Relaxed structures from a DFT study of an adatom of Cl on free-standing monolayer 1T-HfS2

They can include metastable forms and reference structures, such as a clean host or a free molecule. Learned potentials proposed many of the starting structures, and made any amorphous part.

A slab (ClHf36S72, net moment 1 μB), relaxed in HSE06:
109
Lattice="21.8967 0 0 -10.9484 18.9631 0 0 0 19" pbc="T T F"
S 1.84 1.062 6.908
S 5.476 1.054 6.926
S 9.124 1.055 6.927
S 12.772 1.054 6.926
S 16.407 1.063 6.908
S 20.072 1.059 6.91
S 0.002 4.216 6.922
S 3.651 4.215 6.926
S 7.3 4.215 6.928
S 10.948 4.215 6.928
S 14.597 4.215 6.926
S 18.245 4.217 6.923
S -1.825 7.376 6.924
S 1.826 7.375 6.925
S 5.475 7.374 6.926
S 9.124 7.374 6.927
S 12.772 7.374 6.926
S 16.422 7.375 6.926
S -3.649 10.535 6.926
S 0 10.535 6.926
S 3.65 10.534 6.925
S 7.299 10.534 6.925
S 10.949 10.534 6.926
S 14.598 10.534 6.926
S -5.473 13.695 6.924
S -1.825 13.696 6.926
S 1.824 13.695 6.924
S 5.473 13.693 6.921
S 9.124 13.678 6.907
S 12.774 13.693 6.922
S -7.296 16.857 6.922
S -3.649 16.857 6.926
S -0.001 16.857 6.926
S 3.646 16.857 6.922
S 7.294 16.854 6.909
S 10.953 16.854 6.909
Hf 0.023 0.013 8.317
Hf 18.224 0.013 8.316
Hf 9.123 15.775 8.315
Hf 7.3 0.001 8.359
Hf 10.947 0.001 8.359
Hf -1.824 3.161 8.354
Hf 1.825 3.166 8.361
Hf 5.474 3.161 8.36
Hf 9.124 3.161 8.362
Hf 12.773 3.161 8.36
Hf 16.423 3.166 8.362
Hf -3.649 6.322 8.357
Hf -0.001 6.322 8.356
Hf 3.65 6.322 8.359
Hf 7.299 6.321 8.361
Hf 10.948 6.321 8.361
Hf 14.597 6.322 8.36
Hf -5.474 9.482 8.359
Hf -1.825 9.482 8.359
Hf 1.825 9.482 8.359
Hf 5.474 9.48 8.358
Hf 9.124 9.482 8.36
Hf 12.773 9.48 8.359
Hf -7.298 12.643 8.356
Hf -3.649 12.642 8.359
Hf 0 12.642 8.359
Hf 3.649 12.643 8.356
Hf 7.294 12.639 8.36
Hf 10.953 12.639 8.36
Hf -9.124 15.802 8.353
Hf -5.474 15.802 8.356
Hf -1.825 15.803 8.359
Hf 1.825 15.802 8.356
Hf 5.474 15.803 8.353
Hf -7.295 18.961 8.361
Hf 3.644 18.961 8.361
S 9.124 17.91 9.746
S -0.001 2.097 9.778
S 3.648 2.107 9.791
S 7.299 2.107 9.793
S 10.948 2.107 9.793
S 14.599 2.107 9.791
S 18.248 2.096 9.778
S -1.824 5.265 9.788
S 1.824 5.268 9.792
S 5.474 5.268 9.793
S 9.124 5.268 9.794
S 12.774 5.268 9.793
S 16.424 5.268 9.792
S -3.649 8.428 9.791
S 0 8.428 9.791
S 3.649 8.428 9.792
S 7.298 8.429 9.793
S 10.949 8.429 9.793
S 14.598 8.429 9.793
S -5.475 11.59 9.791
S -1.825 11.589 9.792
S 1.826 11.589 9.791
S 5.474 11.59 9.791
S 9.124 11.59 9.79
S 12.774 11.59 9.791
S -3.65 14.75 9.791
S 0.001 14.75 9.791
S -7.301 14.751 9.788
S 3.652 14.751 9.788
S 7.308 14.756 9.776
S 10.939 14.756 9.777
S -9.133 17.914 9.777
S -5.475 17.909 9.792
S -1.825 17.91 9.793
S 1.825 17.909 9.792
S 5.484 17.914 9.777
Cl 9.121 17.908 12.093

A slab (ClHf36S72, net moment 1 μB), relaxed in HSE06:
109
Lattice="21.8967 0 0 -10.9484 18.9631 0 0 0 19" pbc="T T F"
S 12.791 1.048 6.981
S 9.107 1.053 6.983
S 7.261 4.201 7.021
S 10.945 4.215 6.972
S 14.631 4.198 7.002
S -1.806 7.352 7.014
S 1.814 7.353 7.027
S 5.458 7.367 7.006
S 9.115 7.385 6.987
S 12.773 7.384 6.975
S 16.437 7.366 6.981
S -3.648 10.537 6.961
S 0.004 10.53 6.966
S 3.649 10.54 6.984
S 7.301 10.56 7.012
S 10.943 10.581 7.03
S 14.59 10.555 6.989
S -5.493 13.719 7.007
S -1.829 13.7 6.956
S 1.835 13.699 6.969
S 5.492 13.719 7.036
S -3.678 16.861 7.004
S 0.003 16.856 6.961
S 3.682 16.854 7.019
S 5.403 1.038 7.116
S 16.494 1.027 7.109
S 3.593 4.171 7.128
S 18.306 4.168 7.106
S 9.136 13.77 7.142
S 12.751 13.768 7.126
S 0.005 4.164 7.17
S -7.353 16.887 7.165
S 7.348 16.877 7.179
S 1.617 0.941 7.594
S 20.28 0.934 7.587
S 10.942 17.093 7.602
Hf 7.293 -0.002 8.448
Hf 10.949 0.001 8.394
Hf 9.122 3.161 8.413
Hf 12.776 3.161 8.403
Hf -3.641 6.32 8.449
Hf 7.295 6.324 8.427
Hf 10.948 6.323 8.405
Hf 14.601 6.322 8.404
Hf -5.473 9.484 8.396
Hf -1.823 9.482 8.405
Hf 1.826 9.483 8.421
Hf 5.472 9.485 8.422
Hf 9.122 9.487 8.433
Hf 12.774 9.486 8.421
Hf -3.649 12.643 8.398
Hf 0.002 12.643 8.387
Hf 3.651 12.644 8.426
Hf -1.824 15.805 8.397
Hf 1.827 15.804 8.409
Hf 5.47 3.161 8.526
Hf 16.428 3.159 8.503
Hf 0.002 6.32 8.506
Hf 3.642 6.32 8.475
Hf 10.948 12.649 8.54
Hf -7.298 12.651 8.456
Hf 7.298 12.652 8.486
Hf -5.476 15.806 8.484
Hf 5.478 15.805 8.515
Hf 3.656 18.96 8.453
Hf 3.642 -0.001 8.673
Hf -1.816 3.159 8.669
Hf 1.818 3.159 8.688
Hf -9.124 15.813 8.682
Hf 9.123 15.812 8.702
Hf 7.306 18.959 8.674
Hf 0.008 -0.001 9.632
S 10.953 2.104 9.836
S 9.135 5.27 9.846
S 12.771 5.27 9.835
S 14.607 8.427 9.84
S -3.652 8.458 9.848
S -5.444 11.572 9.849
S -1.819 11.597 9.829
S 1.81 11.597 9.843
S -0.004 14.743 9.83
S -1.795 17.897 9.845
S 7.347 2.103 9.892
S 14.558 2.111 9.882
S 5.498 5.303 9.905
S 16.402 5.304 9.881
S 7.297 8.429 9.86
S 10.954 8.418 9.851
S -0.005 8.481 9.873
S 3.651 8.461 9.87
S 5.446 11.571 9.876
S 9.105 11.551 9.916
S 12.804 11.551 9.902
S -3.607 14.727 9.858
S 3.601 14.729 9.88
S 1.797 17.901 9.85
S 18.162 2.161 10.048
S -1.853 5.384 9.973
S 1.847 5.386 9.988
S -7.2 14.671 9.972
S 7.207 14.674 9.999
S -5.355 17.87 9.966
S 5.36 17.88 9.979
S 3.737 2.152 10.066
S 10.957 14.656 10.079
S -0.007 2.493 10.267
S -8.776 17.715 10.27
S 8.788 17.73 10.275
Cl -10.929 18.958 12.044

A slab (ClHf36S72, charge -1), relaxed in r2SCAN+rVV10:
109
Lattice="21.7999 0 0 -10.8999 18.8793 0 0 0 19" pbc="T T F"
S 9.064 1.041 6.983
S 12.736 1.042 6.982
S 7.229 4.174 7.006
S 10.9 4.189 6.962
S 14.571 4.175 7.006
S -1.803 7.316 7.014
S 1.803 7.316 7.013
S 5.433 7.33 6.982
S 9.077 7.346 6.961
S 12.723 7.346 6.962
S 16.367 7.33 6.983
S -3.631 10.491 6.961
S 0 10.481 6.956
S 3.631 10.49 6.96
S 7.269 10.51 6.981
S 10.9 10.532 7.005
S 14.531 10.51 6.983
S -1.824 13.64 6.956
S 1.823 13.64 6.955
S -5.466 13.661 7.013
S 5.466 13.661 7.012
S -3.663 16.784 7.013
S 0 16.78 6.96
S 3.663 16.784 7.012
S 5.386 1.03 7.109
S 16.414 1.03 7.109
S 3.584 4.15 7.109
S 18.216 4.151 7.109
S 9.098 13.702 7.108
S 12.702 13.702 7.108
S 0 4.149 7.157
S -7.307 16.806 7.156
S 7.307 16.806 7.155
S 1.624 0.939 7.56
S 20.176 0.939 7.56
S 10.9 17.006 7.56
Hf 10.9 -0.001 8.398
Hf 9.081 3.144 8.406
Hf 12.719 3.144 8.406
Hf 7.262 6.293 8.406
Hf 10.9 6.294 8.39
Hf 14.538 6.293 8.407
Hf -5.448 9.441 8.398
Hf -1.816 9.439 8.407
Hf 1.816 9.439 8.406
Hf 5.448 9.441 8.397
Hf 9.081 9.444 8.405
Hf 12.719 9.444 8.406
Hf -3.634 12.588 8.406
Hf 0 12.587 8.383
Hf 3.634 12.589 8.405
Hf -1.818 15.734 8.406
Hf 1.818 15.734 8.406
Hf 5.443 3.143 8.522
Hf 16.357 3.143 8.521
Hf -3.624 6.29 8.461
Hf 0 6.288 8.505
Hf 3.624 6.291 8.46
Hf -7.264 12.597 8.46
Hf 7.264 12.596 8.459
Hf 10.9 12.595 8.521
Hf -5.456 15.737 8.505
Hf 5.455 15.737 8.503
Hf -3.641 18.873 8.46
Hf 3.641 18.873 8.46
Hf 3.625 -0.001 8.659
Hf 18.176 -0.001 8.659
Hf -1.811 3.14 8.659
Hf 1.811 3.141 8.659
Hf -9.087 15.741 8.658
Hf 9.086 15.74 8.657
Hf 0 0 9.608
S 10.9 2.097 9.839
S 9.092 5.25 9.835
S 12.708 5.25 9.835
S 7.265 8.393 9.838
S 10.9 8.382 9.834
S 14.534 8.393 9.839
S -1.807 11.544 9.832
S 1.807 11.544 9.832
S 0 14.674 9.832
S 7.313 2.1 9.895
S 14.488 2.1 9.894
S 5.475 5.284 9.894
S 16.325 5.283 9.895
S -3.638 8.424 9.856
S 0 8.443 9.871
S 3.638 8.425 9.855
S -5.424 11.518 9.855
S 5.424 11.518 9.854
S 9.062 11.498 9.893
S 12.738 11.498 9.894
S -3.589 14.659 9.87
S 3.589 14.659 9.869
S -1.786 17.819 9.855
S 1.786 17.819 9.855
S -1.842 5.357 9.979
S 1.843 5.357 9.978
S -7.183 14.607 9.978
S 7.183 14.606 9.977
S -5.34 17.798 9.978
S 5.34 17.797 9.977
S 3.713 2.144 10.06
S 18.087 2.144 10.06
S 10.9 14.592 10.059
S -8.758 17.643 10.25
S 0 2.474 10.25
S 8.757 17.643 10.25
Cl 0 0.001 12.045

A slab (ClHf36S72, charge -1), relaxed in HSE06:
109
Lattice="21.8967 0 0 -10.9484 18.9631 0 0 0 19" pbc="T T F"
S 9.104 1.041 6.978
S 12.793 1.041 6.979
S 7.261 4.193 6.996
S 10.949 4.206 6.95
S 14.637 4.192 6.997
S -1.809 7.351 7.018
S 1.809 7.351 7.018
S 5.454 7.365 6.98
S 9.116 7.38 6.952
S 12.781 7.38 6.952
S 16.443 7.364 6.979
S -3.644 10.539 6.967
S 0.001 10.529 6.968
S 3.644 10.539 6.969
S 7.299 10.559 6.983
S 10.948 10.581 7.001
S 14.598 10.559 6.982
S -5.488 13.721 7.02
S -1.83 13.698 6.968
S 1.831 13.699 6.969
S 5.488 13.721 7.024
S 0.001 16.849 6.967
S -3.678 16.854 7.018
S 3.679 16.854 7.021
S 5.408 1.03 7.109
S 16.49 1.029 7.112
S 3.595 4.169 7.109
S 18.301 4.168 7.111
S 9.136 13.766 7.117
S 12.76 13.766 7.116
S -0.001 4.165 7.164
S -7.342 16.879 7.166
S 7.342 16.879 7.17
S 1.625 0.938 7.579
S 20.271 0.938 7.582
S 10.948 17.086 7.586
Hf 9.121 3.157 8.392
Hf 12.776 3.157 8.393
Hf 7.294 6.321 8.394
Hf 10.948 6.321 8.373
Hf 14.603 6.321 8.394
Hf -5.472 9.483 8.395
Hf -1.824 9.48 8.412
Hf 1.824 9.48 8.413
Hf 5.472 9.483 8.397
Hf 9.122 9.486 8.397
Hf 12.775 9.486 8.396
Hf -3.65 12.643 8.413
Hf 0 12.642 8.395
Hf 3.65 12.644 8.416
Hf -1.826 15.803 8.412
Hf 1.826 15.803 8.414
Hf 0 18.961 8.393
Hf 5.467 3.156 8.509
Hf 16.43 3.156 8.511
Hf -3.639 6.318 8.457
Hf 0 6.315 8.506
Hf 3.639 6.318 8.457
Hf 10.949 12.65 8.517
Hf -7.296 12.652 8.461
Hf 7.296 12.652 8.464
Hf -5.48 15.805 8.507
Hf 5.48 15.806 8.512
Hf -3.657 18.956 8.456
Hf 3.657 18.956 8.459
Hf -1.818 3.153 8.666
Hf 1.818 3.153 8.664
Hf -9.127 15.812 8.671
Hf 9.127 15.811 8.673
Hf -7.309 18.961 8.664
Hf 7.309 18.961 8.669
Hf 0 0 9.62
S 10.948 2.109 9.824
S 9.134 5.273 9.816
S 12.763 5.273 9.816
S 7.3 8.426 9.827
S 10.949 8.416 9.818
S 14.597 8.427 9.826
S -1.816 11.593 9.837
S 1.816 11.593 9.839
S 0 14.74 9.838
S 7.346 2.112 9.88
S 14.55 2.113 9.882
S 5.502 5.305 9.881
S 16.395 5.306 9.882
S -3.656 8.459 9.851
S 0 8.478 9.872
S 3.656 8.458 9.852
S 9.105 11.545 9.887
S 12.793 11.545 9.886
S -5.45 11.566 9.853
S 5.45 11.566 9.855
S -3.606 14.724 9.872
S 3.605 14.724 9.875
S -1.795 17.901 9.85
S 1.793 17.901 9.852
S -1.852 5.381 9.975
S 1.852 5.381 9.975
S -7.213 14.669 9.979
S 7.214 14.669 9.982
S -5.362 17.877 9.974
S 5.361 17.878 9.979
S 3.735 2.157 10.053
S 18.162 2.158 10.056
S 10.949 14.65 10.061
S 0.001 2.488 10.258
S -8.793 17.722 10.26
S 8.794 17.721 10.263
Cl 0 0 12.05

A slab (ClHf36S72, charge -2, net moment 1 μB), relaxed in r2SCAN+rVV10:
109
Lattice="21.7999 0 0 -10.8999 18.8793 0 0 0 19" pbc="T T F"
S 9.065 1.043 6.976
S 12.733 1.043 6.984
S 7.23 4.176 7.002
S 10.899 4.19 6.957
S 14.566 4.177 7.007
S -1.805 7.32 7.008
S 1.801 7.32 7.012
S 5.433 7.332 6.972
S 9.075 7.347 6.961
S 12.721 7.346 6.956
S 16.363 7.332 6.983
S -3.632 10.492 6.962
S -0.001 10.483 6.952
S 3.628 10.493 6.962
S 7.267 10.509 6.973
S 10.899 10.53 7.003
S 14.529 10.508 6.977
S -1.825 13.641 6.958
S 1.822 13.64 6.951
S -5.464 13.658 7.006
S 5.462 13.662 7.013
S -3.66 16.783 7.007
S -0.002 16.78 6.963
S 3.659 16.784 7.01
S 5.387 1.03 7.1
S 16.41 1.031 7.103
S 3.584 4.154 7.097
S 18.212 4.154 7.103
S 9.095 13.7 7.098
S 12.702 13.701 7.101
S -7.307 16.805 7.148
S -0.003 4.152 7.151
S 7.304 16.807 7.152
S 1.624 0.942 7.547
S 10.897 17.002 7.547
S 20.171 0.941 7.551
Hf 10.899 0 8.4
Hf 9.082 3.149 8.407
Hf 12.715 3.147 8.412
Hf 7.262 6.296 8.406
Hf 10.896 6.296 8.393
Hf 14.533 6.296 8.411
Hf -5.449 9.441 8.4
Hf -1.814 9.442 8.409
Hf 1.818 9.441 8.407
Hf 5.448 9.442 8.4
Hf 9.078 9.443 8.407
Hf 12.715 9.44 8.408
Hf -3.63 12.586 8.407
Hf 0.003 12.586 8.388
Hf 3.634 12.586 8.408
Hf -1.815 15.732 8.407
Hf 1.816 15.73 8.41
Hf 5.447 3.147 8.512
Hf 16.353 3.145 8.519
Hf -3.627 6.295 8.46
Hf 0 6.293 8.501
Hf 3.629 6.299 8.458
Hf -7.263 12.591 8.457
Hf 7.26 12.589 8.459
Hf 10.899 12.59 8.513
Hf -5.453 15.735 8.497
Hf 5.451 15.734 8.503
Hf -3.636 18.876 8.456
Hf 3.634 18.873 8.462
Hf 3.627 0.001 8.648
Hf 1.817 3.149 8.65
Hf -9.088 15.738 8.648
Hf 18.17 -0.001 8.654
Hf -1.812 3.145 8.653
Hf 9.081 15.733 8.651
Hf 0 0.002 9.588
S 10.9 2.098 9.842
S 12.709 5.25 9.839
S 9.091 5.251 9.845
S 7.268 8.391 9.84
S 10.899 8.382 9.844
S 14.535 8.392 9.842
S -1.807 11.544 9.843
S 1.809 11.542 9.837
S 0 14.674 9.843
S 7.309 2.101 9.895
S 14.489 2.101 9.9
S 5.475 5.28 9.891
S 16.326 5.283 9.9
S -3.638 8.423 9.861
S 0.001 8.439 9.872
S 3.639 8.423 9.865
S -5.426 11.518 9.856
S 5.426 11.518 9.866
S 9.066 11.499 9.892
S 12.736 11.499 9.896
S -3.591 14.66 9.87
S 3.593 14.661 9.873
S -1.788 17.821 9.856
S 1.787 17.82 9.864
S -1.843 5.353 9.975
S 1.843 5.354 9.977
S -7.184 14.608 9.973
S 7.186 14.608 9.979
S -5.343 17.799 9.973
S 5.344 17.8 9.977
S 3.713 2.143 10.051
S 18.089 2.144 10.056
S 10.902 14.593 10.052
S 0.001 2.469 10.242
S -8.764 17.646 10.239
S 8.764 17.646 10.243
Cl 0.003 0.002 12.049

A slab (ClHf36S72, charge +1), relaxed in HSE06:
109
Lattice="21.8967 0 0 -10.9484 18.9631 0 0 0 19" pbc="T T F"
S 20.072 1.023 7.146
S 1.919 1.108 7.119
S 16.329 1.108 7.121
S 9.123 13.587 7.116
S 7.326 16.873 7.146
S 10.921 16.873 7.144
S 5.5 1.071 7.214
S 9.124 1.069 7.231
S 12.748 1.07 7.216
S 0.018 4.221 7.171
S 3.677 4.227 7.214
S 7.309 4.219 7.249
S 10.939 4.219 7.249
S 14.571 4.227 7.216
S 18.229 4.22 7.172
S -1.825 7.378 7.182
S 1.839 7.374 7.202
S 5.488 7.366 7.229
S 9.124 7.363 7.247
S 12.76 7.366 7.229
S 16.409 7.373 7.202
S -3.651 10.534 7.192
S 0.002 10.534 7.193
S 3.657 10.523 7.201
S 7.301 10.505 7.212
S 10.947 10.504 7.211
S 14.591 10.523 7.2
S -5.47 13.694 7.179
S -1.824 13.698 7.192
S 1.821 13.694 7.181
S 5.477 13.677 7.169
S 12.77 13.677 7.167
S -7.284 16.869 7.169
S -3.642 16.869 7.202
S -0.006 16.869 7.203
S 3.635 16.869 7.171
Hf 0.144 0.083 8.449
Hf 9.124 15.635 8.448
Hf 18.104 0.083 8.452
Hf 3.705 -0.001 8.63
Hf 14.543 -0.001 8.633
Hf -1.825 3.17 8.567
Hf 1.852 3.209 8.631
Hf 16.396 3.209 8.633
Hf -3.645 6.331 8.611
Hf -0.004 6.331 8.61
Hf -5.47 9.484 8.628
Hf -1.825 9.486 8.624
Hf 1.821 9.484 8.629
Hf -7.288 12.64 8.607
Hf -3.646 12.64 8.623
Hf -0.003 12.64 8.624
Hf 3.639 12.64 8.609
Hf 7.271 12.594 8.629
Hf 10.977 12.594 8.628
Hf -9.116 15.798 8.563
Hf -5.467 15.794 8.608
Hf -1.825 15.798 8.63
Hf 1.818 15.794 8.611
Hf 5.466 15.798 8.566
Hf 7.314 0.001 8.654
Hf 10.934 0.001 8.655
Hf 5.488 3.168 8.674
Hf 9.124 3.165 8.69
Hf 12.76 3.168 8.676
Hf 3.658 6.333 8.654
Hf 7.303 6.319 8.689
Hf 10.945 6.319 8.689
Hf 14.59 6.333 8.654
Hf 5.468 9.468 8.652
Hf 9.124 9.466 8.672
Hf 12.78 9.468 8.651
S 9.125 17.907 9.885
S -0.002 2.072 9.989
S 18.25 2.072 9.99
S -1.824 5.242 10.03
S -7.322 14.762 10.027
S 3.673 14.762 10.029
S 7.329 14.768 9.987
S 10.92 14.768 9.986
S -9.155 17.924 9.987
S 5.506 17.924 9.99
S 3.638 2.1 10.067
S 7.295 2.096 10.107
S 10.952 2.097 10.108
S 14.61 2.1 10.07
S 1.811 5.269 10.07
S 5.464 5.27 10.106
S 9.124 5.268 10.125
S 12.784 5.27 10.107
S 16.436 5.269 10.071
S -3.645 8.422 10.056
S -0.004 8.422 10.056
S 3.64 8.434 10.083
S 7.292 8.437 10.105
S 10.956 8.437 10.104
S 14.608 8.435 10.083
S -5.478 11.597 10.054
S -1.825 11.589 10.058
S 1.829 11.596 10.055
S 5.467 11.6 10.068
S 9.124 11.603 10.065
S 12.781 11.601 10.066
S -3.658 14.748 10.055
S 0.008 14.748 10.056
S -5.48 17.896 10.068
S -1.825 17.897 10.084
S 1.831 17.897 10.071
Cl 9.127 17.905 11.884

A slab (ClHf36S72, net moment 1 μB), relaxed in HSE06:
109
Lattice="21.8967 0 0 -10.9484 18.9631 0 0 0 19" pbc="T T F"
S 1.83 1.052 6.91
S 5.48 1.056 6.928
S 9.126 1.055 6.937
S 12.771 1.055 6.937
S 16.417 1.056 6.928
S 20.067 1.052 6.91
S 0 4.221 6.91
S 3.667 4.225 6.912
S 7.303 4.217 6.935
S 10.949 4.217 6.939
S 14.595 4.217 6.936
S 18.23 4.225 6.912
S -1.828 7.38 6.929
S 1.828 7.38 6.929
S 5.477 7.378 6.936
S 9.125 7.376 6.941
S 12.772 7.376 6.941
S 16.42 7.378 6.936
S -3.651 10.537 6.937
S 0 10.539 6.935
S 3.651 10.537 6.937
S 7.3 10.535 6.939
S 10.948 10.534 6.94
S 14.597 10.535 6.938
S -5.474 13.694 6.936
S -1.824 13.697 6.939
S 1.825 13.697 6.939
S 5.474 13.695 6.937
S 9.123 13.693 6.935
S 12.774 13.693 6.935
S 10.948 16.837 6.911
S -7.297 16.852 6.927
S -3.647 16.856 6.934
S 0 16.857 6.939
S 3.647 16.856 6.935
S 7.297 16.852 6.928
Hf 1.849 3.175 8.316
Hf 20.048 3.175 8.316
Hf 10.948 18.937 8.316
Hf 3.649 0.001 8.355
Hf 7.299 0 8.365
Hf 10.949 0.001 8.371
Hf 14.598 0 8.366
Hf 18.248 0.001 8.356
Hf 5.479 3.159 8.367
Hf 9.125 3.162 8.37
Hf 12.772 3.162 8.371
Hf 16.417 3.16 8.367
Hf -3.65 6.328 8.367
Hf 0 6.322 8.356
Hf 3.65 6.328 8.367
Hf 7.299 6.322 8.371
Hf 10.948 6.323 8.375
Hf 14.598 6.322 8.371
Hf -5.475 9.484 8.371
Hf -1.824 9.483 8.366
Hf 1.824 9.483 8.366
Hf 5.475 9.484 8.371
Hf 9.124 9.482 8.375
Hf 12.773 9.482 8.375
Hf -7.298 12.642 8.37
Hf -3.649 12.643 8.371
Hf 0 12.643 8.372
Hf 3.649 12.643 8.372
Hf 7.299 12.642 8.371
Hf 10.949 12.643 8.371
Hf -9.119 15.8 8.366
Hf -5.473 15.804 8.365
Hf -1.824 15.803 8.372
Hf 1.825 15.803 8.372
Hf 5.474 15.804 8.366
Hf 9.12 15.8 8.367
S 0 2.108 9.746
S 3.638 2.112 9.779
S 7.297 2.107 9.801
S 10.948 2.108 9.804
S 14.6 2.107 9.801
S 18.26 2.113 9.78
S -1.822 5.256 9.78
S 1.823 5.256 9.78
S 5.471 5.267 9.798
S 9.123 5.268 9.805
S 12.774 5.268 9.805
S 16.426 5.267 9.799
S -3.647 8.428 9.801
S 0 8.423 9.796
S 3.648 8.427 9.801
S 7.298 8.429 9.805
S 10.949 8.429 9.808
S 14.599 8.429 9.805
S -5.474 11.59 9.804
S -1.825 11.588 9.803
S 1.825 11.588 9.803
S 5.475 11.59 9.805
S 9.124 11.591 9.805
S 12.774 11.591 9.805
S -7.299 14.753 9.8
S -3.651 14.751 9.802
S 0 14.75 9.805
S 3.651 14.751 9.803
S 7.3 14.753 9.801
S 10.949 14.754 9.798
S -9.133 17.919 9.779
S -5.479 17.913 9.795
S -1.827 17.912 9.802
S 1.827 17.912 9.803
S 5.479 17.914 9.795
S 9.134 17.919 9.78
Cl -0.004 2.109 12.09

A slab (ClHf36S72, charge -1), relaxed in HSE06:
109
Lattice="21.8967 0 0 -10.9484 18.9631 0 0 0 19" pbc="T T F"
S 1.797 1.038 6.82
S 5.465 1.044 6.804
S 9.125 1.044 6.8
S 12.784 1.042 6.809
S 16.449 1.036 6.826
S 20.07 1.078 6.843
S -0.009 4.217 6.828
S 3.636 4.211 6.804
S 7.295 4.212 6.787
S 10.953 4.211 6.788
S 14.611 4.209 6.806
S 18.255 4.215 6.829
S -1.824 7.376 6.828
S 1.816 7.378 6.818
S 5.466 7.381 6.8
S 9.123 7.38 6.787
S 12.781 7.379 6.797
S 16.431 7.377 6.816
S -3.646 10.537 6.826
S -0.002 10.538 6.83
S 3.643 10.542 6.822
S 7.295 10.55 6.809
S 10.951 10.549 6.805
S 14.604 10.541 6.816
S -5.472 13.695 6.828
S -1.823 13.693 6.83
S 1.825 13.696 6.836
S 5.467 13.702 6.836
S 9.122 13.728 6.825
S 12.778 13.701 6.828
S -7.301 16.847 6.828
S -3.65 16.847 6.818
S 0.003 16.847 6.822
S 3.652 16.847 6.836
S 7.276 16.843 6.848
S 10.969 16.842 6.843
Hf 7.289 -0.001 8.238
Hf 10.958 -0.001 8.242
Hf 1.805 3.132 8.246
Hf 5.464 3.154 8.222
Hf 9.124 3.157 8.218
Hf 12.784 3.154 8.224
Hf 3.644 6.313 8.237
Hf 7.296 6.322 8.217
Hf 10.951 6.323 8.216
Hf 14.604 6.313 8.236
Hf 5.478 9.49 8.241
Hf 9.124 9.494 8.223
Hf 12.769 9.49 8.236
Hf 10.933 12.673 8.25
Hf -7.334 18.96 8.246
Hf 16.442 3.131 8.25
Hf 20.072 3.143 8.285
Hf 0 6.31 8.264
Hf 18.248 6.31 8.263
Hf -1.825 9.478 8.264
Hf 1.827 9.48 8.259
Hf 16.421 9.48 8.255
Hf -3.653 12.644 8.264
Hf 0.003 12.644 8.268
Hf 3.658 12.648 8.271
Hf 14.589 12.648 8.262
Hf 7.314 12.673 8.253
Hf -5.484 15.807 8.264
Hf -1.825 15.805 8.26
Hf 1.834 15.807 8.272
Hf 5.489 15.811 8.293
Hf 12.758 15.811 8.285
Hf 9.123 15.87 8.312
Hf 7.358 18.928 8.312
Hf 10.889 18.929 8.305
Hf 3.684 18.961 8.254
S 9.124 5.268 9.648
S 0.005 2.114 9.707
S 3.654 2.11 9.673
S 7.3 2.114 9.658
S 10.947 2.115 9.66
S 14.593 2.111 9.678
S 18.243 2.116 9.71
S -1.825 5.28 9.701
S 1.834 5.264 9.679
S 5.481 5.265 9.658
S 12.766 5.266 9.658
S 16.414 5.266 9.68
S -3.654 8.43 9.691
S 0.003 8.429 9.693
S 3.657 8.422 9.677
S 7.305 8.422 9.66
S 10.944 8.423 9.658
S 14.59 8.424 9.673
S -5.475 11.584 9.691
S -1.826 11.588 9.697
S 1.824 11.583 9.697
S 5.482 11.581 9.686
S 9.125 11.582 9.678
S 12.767 11.582 9.68
S -7.288 14.742 9.701
S 3.639 14.743 9.71
S 7.296 14.741 9.714
S 10.954 14.741 9.71
S -3.647 14.751 9.693
S -0.005 14.751 9.698
S -9.114 17.911 9.706
S -5.472 17.919 9.68
S -1.826 17.919 9.677
S 1.822 17.92 9.686
S 5.466 17.911 9.714
S 9.126 17.911 9.745
Cl 9.143 17.92 12.213
